Relaxed structures: F-43m ZnS(111)A on P-3m1 ZrS2(0001)

4 cells of ZnS(111)A on 4 of ZrS2(0001), with [1-10] along [11-20]; the film is strained by −3.1% and −3.1% in the plane and +2.1% along its normal. The learned potential PET-MAD placed the film on the substrate, for up to three pairs of terminations. DFT then relaxed up to 6 Å on each side of the interface, with the rest of the substrate held and the rest of the film rigid, and the same atoms of each slab alone.

The interface (64 S, 32 Zn and 16 Zr atoms), relaxed in r2SCAN+rVV10:
112
Lattice="7.3558 0 0 -3.6779 6.3703 0 0 0 60.48" pbc="T T F"
S 1.838 1.054 6.934
S 5.516 1.054 6.934
S -0.001 4.239 6.934
S 3.677 4.239 6.934
Zr 1.835 3.173 8.372
Zr 5.513 3.173 8.372
Zr -0.004 6.358 8.372
Zr 3.674 6.358 8.372
S 0 2.119 9.806
S 3.678 2.119 9.806
S -1.839 5.305 9.806
S 1.839 5.305 9.806
S 1.839 1.062 12.728
S 5.517 1.062 12.728
S 0 4.247 12.728
S 3.678 4.247 12.728
Zr 0 0 14.169
Zr 3.678 0 14.169
Zr -1.839 3.185 14.169
Zr 1.839 3.185 14.169
S 0 2.123 15.609
S 3.678 2.123 15.609
S -1.839 5.309 15.609
S 1.839 5.309 15.609
S 1.839 1.062 18.584
S 5.517 1.062 18.584
S 0 4.247 18.584
S 3.678 4.247 18.584
Zr 0 0 20.025
Zr 3.678 0 20.025
Zr -1.839 3.185 20.025
Zr 1.839 3.185 20.025
S 0 2.123 21.466
S 3.678 2.123 21.466
S -1.839 5.309 21.466
S 1.839 5.309 21.466
S 1.844 1.079 24.419
S 5.522 1.084 24.392
S 0.001 4.262 24.392
S 3.686 4.263 24.392
Zr 3.696 0.01 25.835
Zr 7.341 0.01 25.835
Zr -1.838 3.205 25.813
Zr 1.841 3.224 25.835
S -0.005 2.147 27.298
S 3.685 2.147 27.298
S -1.838 5.323 27.298
S 1.84 5.329 27.279
Zn -0.093 2.206 29.921
Zn 3.784 2.209 29.927
Zn -1.835 5.217 29.927
S 5.52 0.886 30.31
S 0.179 4.375 30.309
S 3.504 4.376 30.309
S 1.842 1.088 30.378
Zn 5.523 1.081 32.6
Zn 0.012 4.276 32.599
Zn 3.679 4.276 32.599
Zn 1.845 1.088 32.709
S -0.004 0.02 33.514
S 3.694 0.02 33.514
S -1.832 3.211 33.486
S 1.845 3.223 33.514
Zn 0.007 0.026 35.814
Zn 3.685 0.026 35.814
Zn -1.832 3.211 35.814
Zn 1.846 3.211 35.814
S 0.007 2.15 36.664
S 3.685 2.15 36.664
S -1.832 5.335 36.664
S 1.846 5.335 36.664
Zn 0.007 2.15 38.981
Zn 3.685 2.15 38.981
Zn -1.832 5.335 38.981
Zn 1.846 5.335 38.981
S 1.846 1.088 39.831
S 5.524 1.088 39.831
S 0.007 4.273 39.831
S 3.685 4.273 39.831
Zn 1.846 1.088 42.148
Zn 5.524 1.088 42.148
Zn 0.007 4.273 42.148
Zn 3.685 4.273 42.148
S 0.007 0.026 42.998
S 3.685 0.026 42.998
S -1.832 3.211 42.998
S 1.846 3.211 42.998
Zn 0.007 0.026 45.314
Zn 3.685 0.026 45.314
Zn -1.832 3.211 45.314
Zn 1.846 3.211 45.314
S 0.007 2.15 46.165
S 3.685 2.15 46.165
S -1.832 5.335 46.165
S 1.846 5.335 46.165
Zn 0.007 2.047 48.47
Zn 3.684 2.15 48.517
Zn -1.922 5.387 48.471
Zn 1.935 5.387 48.469
S 0.007 4.273 48.981
S 1.849 1.09 49.429
S 5.52 1.091 49.429
S 3.684 4.269 49.429
Zn 0.012 4.273 51.157
Zn 1.731 1.025 51.82
Zn 5.637 1.023 51.821
Zn 3.686 4.406 51.82
S -1.756 3.256 52.485
S 1.77 3.258 52.486
S 0.005 6.306 52.482
S 0.005 0.027 52.842
Zn 0.003 4.275 53.558

The strained slab of F-43m ZnS(111)A alone (32 S and 32 Zn atoms), relaxed in r2SCAN+rVV10:
64
Lattice="7.3558 0 0 -3.6779 6.3703 0 0 0 38.4" pbc="T T F"
Zn -0.116 2.23 7.507
Zn 3.809 2.231 7.508
Zn -1.834 5.201 7.509
S 5.525 0.873 7.621
S 0.201 4.394 7.625
S 3.488 4.393 7.624
S 1.846 1.097 7.693
Zn 5.527 1.075 9.937
Zn 0.024 4.287 9.94
Zn 3.673 4.286 9.939
Zn 1.85 1.094 10.056
S 0 0.026 10.847
S 3.699 0.026 10.847
S -1.829 3.215 10.81
S 1.848 3.229 10.847
Zn 0.011 0.028 13.15
Zn 3.688 0.028 13.15
Zn -1.828 3.213 13.15
Zn 1.849 3.213 13.15
S 0.01 2.152 14
S 3.688 2.152 14
S -1.829 5.337 14
S 1.849 5.337 14
Zn 0.011 2.152 16.316
Zn 3.688 2.152 16.316
Zn -1.829 5.337 16.316
Zn 1.849 5.337 16.316
S 1.849 1.09 17.167
S 5.527 1.09 17.167
S 0.01 4.275 17.167
S 3.688 4.275 17.167
Zn 1.849 1.09 19.483
Zn 5.527 1.09 19.483
Zn 0.01 4.275 19.483
Zn 3.688 4.275 19.483
S 0.01 0.028 20.334
S 3.688 0.028 20.334
S -1.829 3.214 20.334
S 1.849 3.214 20.334
Zn 0.011 0.028 22.65
Zn 3.688 0.028 22.65
Zn -1.828 3.213 22.65
Zn 1.849 3.213 22.65
S 0.01 2.152 23.5
S 3.688 2.152 23.5
S -1.829 5.337 23.5
S 1.849 5.337 23.5
Zn 0.011 2.049 25.806
Zn -1.918 5.389 25.807
Zn 1.938 5.389 25.805
Zn 3.688 2.152 25.852
S 0.011 4.276 26.317
S 1.852 1.092 26.764
S 5.523 1.093 26.764
S 3.687 4.272 26.765
Zn 0.016 4.275 28.492
Zn 1.735 1.027 29.156
Zn 5.641 1.025 29.156
Zn 3.689 4.409 29.156
S -1.752 3.258 29.82
S 1.774 3.26 29.822
S 0.008 6.308 29.818
S 0.009 0.029 30.177
Zn 0.007 4.277 30.893

The interface (64 S, 32 Zn and 16 Zr atoms), relaxed in r2SCAN+rVV10:
112
Lattice="7.3558 0 0 -3.6779 6.3703 0 0 0 60.48" pbc="T T F"
S 1.838 1.054 7.29
S 5.516 1.054 7.29
S -0.001 4.239 7.29
S 3.677 4.239 7.29
Zr 1.835 3.173 8.729
Zr 5.513 3.173 8.729
Zr -0.004 6.358 8.729
Zr 3.674 6.358 8.729
S 0 2.119 10.162
S 3.678 2.119 10.162
S -1.839 5.305 10.162
S 1.839 5.305 10.162
S 1.839 1.062 13.084
S 5.517 1.062 13.084
S 0 4.247 13.084
S 3.678 4.247 13.084
Zr 0 0 14.525
Zr 3.678 0 14.525
Zr -1.839 3.185 14.525
Zr 1.839 3.185 14.525
S 0 2.123 15.966
S 3.678 2.123 15.966
S -1.839 5.309 15.966
S 1.839 5.309 15.966
S 1.839 1.062 18.941
S 5.517 1.062 18.941
S 0 4.247 18.941
S 3.678 4.247 18.941
Zr 0 0 20.382
Zr 3.678 0 20.382
Zr -1.839 3.185 20.382
Zr 1.839 3.185 20.382
S 0 2.123 21.822
S 3.678 2.123 21.822
S -1.839 5.309 21.822
S 1.839 5.309 21.822
S 1.854 1.153 24.724
S 5.532 1.173 24.828
S 0.039 4.195 24.774
S 3.666 4.193 24.791
Zr 0.052 0.006 26.067
Zr 3.649 0 26.066
Zr 1.848 3.19 26.173
Zr -1.819 3.439 26.373
S 0.03 2.036 27.711
S 3.658 2.046 27.712
S 1.87 5.354 27.692
S -2.831 5.113 28.136
S -0.741 5.061 28.106
Zn 3.552 2.24 30.02
Zn -0.08 2.265 30.016
Zn 1.691 5.443 30.05
Zn -2.049 5.432 30.496
S 1.738 3.323 30.919
S 3.554 0.152 31.013
S 5.405 3.234 30.987
S 7.128 0.198 31.052
Zn 1.714 3.328 33.249
Zn 3.548 0.147 33.319
Zn 5.394 3.303 33.303
Zn 7.199 0.154 33.355
S -0.123 4.38 34.143
S 3.549 4.378 34.145
S 1.703 1.215 34.152
S 5.367 1.205 34.192
Zn 1.704 1.201 36.472
Zn 5.382 1.201 36.472
Zn -0.135 4.386 36.472
Zn 3.543 4.386 36.472
S -0.135 2.262 37.323
S 3.543 2.262 37.323
S -1.974 5.447 37.323
S 1.704 5.447 37.323
Zn -0.135 2.262 39.639
Zn 3.543 2.262 39.639
Zn -1.974 5.447 39.639
Zn 1.704 5.447 39.639
S 3.543 0.139 40.49
S 7.221 0.139 40.49
S 1.704 3.324 40.49
S 5.382 3.324 40.49
Zn 3.543 0.139 42.806
Zn 7.221 0.139 42.806
Zn 1.704 3.324 42.806
Zn 5.382 3.324 42.806
S 1.704 1.2 43.656
S 5.382 1.2 43.656
S -0.135 4.386 43.656
S 3.543 4.386 43.656
Zn 1.704 1.201 45.973
Zn 5.382 1.201 45.973
Zn -0.135 4.386 45.973
Zn 3.543 4.386 45.973
S -0.135 2.262 46.823
S 3.543 2.262 46.823
S -1.974 5.447 46.823
S 1.704 5.447 46.823
Zn -0.12 2.27 49.136
Zn 3.526 2.268 49.136
Zn -1.976 5.445 49.138
Zn 1.703 5.429 49.138
S 3.555 0.145 49.997
S 7.206 0.147 49.999
S 1.703 3.323 49.97
S 5.381 3.304 49.996
Zn 1.702 3.326 52.299
Zn -1.977 3.72 52.257
Zn -3.475 6.313 52.26
Zn -0.483 6.309 52.26
S 1.7 1.248 53.252
S -0.097 4.36 53.256
S 3.502 4.364 53.252

The strained slab of F-43m ZnS(111)A alone (32 S and 32 Zn atoms), relaxed in r2SCAN+rVV10:
64
Lattice="7.3558 0 0 -3.6779 6.3703 0 0 0 38.4" pbc="T T F"
S 3.556 4.418 6.792
Zn 3.557 2.539 8.261
Zn -2.173 5.355 8.262
Zn 1.931 5.357 8.262
S 3.556 0.17 8.764
Zn -0.12 2.295 9.208
S 7.235 0.131 9.482
S 1.754 3.376 9.483
S 5.361 3.375 9.483
Zn 3.557 0.17 11.26
Zn 7.234 0.182 11.777
Zn 1.707 3.349 11.778
Zn 5.406 3.348 11.778
S 1.796 1.186 12.475
S 5.317 1.186 12.475
S -0.121 4.507 12.475
S 3.556 4.417 12.555
Zn 1.716 1.23 14.812
Zn 5.394 1.23 14.812
Zn -0.123 4.415 14.812
Zn 3.555 4.415 14.812
S -0.123 2.291 15.662
S 3.555 2.291 15.662
S -1.962 5.476 15.662
S 1.716 5.476 15.662
Zn -0.123 2.291 17.979
Zn 3.555 2.291 17.979
Zn -1.962 5.477 17.979
Zn 1.716 5.477 17.979
S 3.555 0.168 18.829
S 7.233 0.168 18.829
S 1.716 3.353 18.829
S 5.394 3.353 18.829
Zn 3.555 0.168 21.145
Zn 7.233 0.168 21.145
Zn 1.716 3.353 21.145
Zn 5.394 3.353 21.145
S 1.716 1.23 21.996
S 5.394 1.23 21.996
S -0.123 4.415 21.996
S 3.555 4.415 21.996
Zn 1.716 1.23 24.312
Zn 5.394 1.23 24.312
Zn -0.123 4.415 24.312
Zn 3.555 4.415 24.312
S -0.123 2.291 25.163
S 3.555 2.291 25.163
S -1.962 5.476 25.163
S 1.716 5.476 25.163
Zn -0.107 2.299 27.476
Zn 3.538 2.298 27.476
Zn -1.964 5.474 27.477
Zn 1.715 5.458 27.477
S 3.567 0.174 28.336
S 7.218 0.176 28.338
S 5.393 3.333 28.335
S 1.716 3.352 28.31
Zn 1.714 3.355 30.638
Zn -1.965 3.749 30.596
Zn -3.462 6.342 30.599
Zn -0.471 6.338 30.599
S 1.713 1.277 31.591
S -0.084 4.389 31.596
S 3.514 4.394 31.591
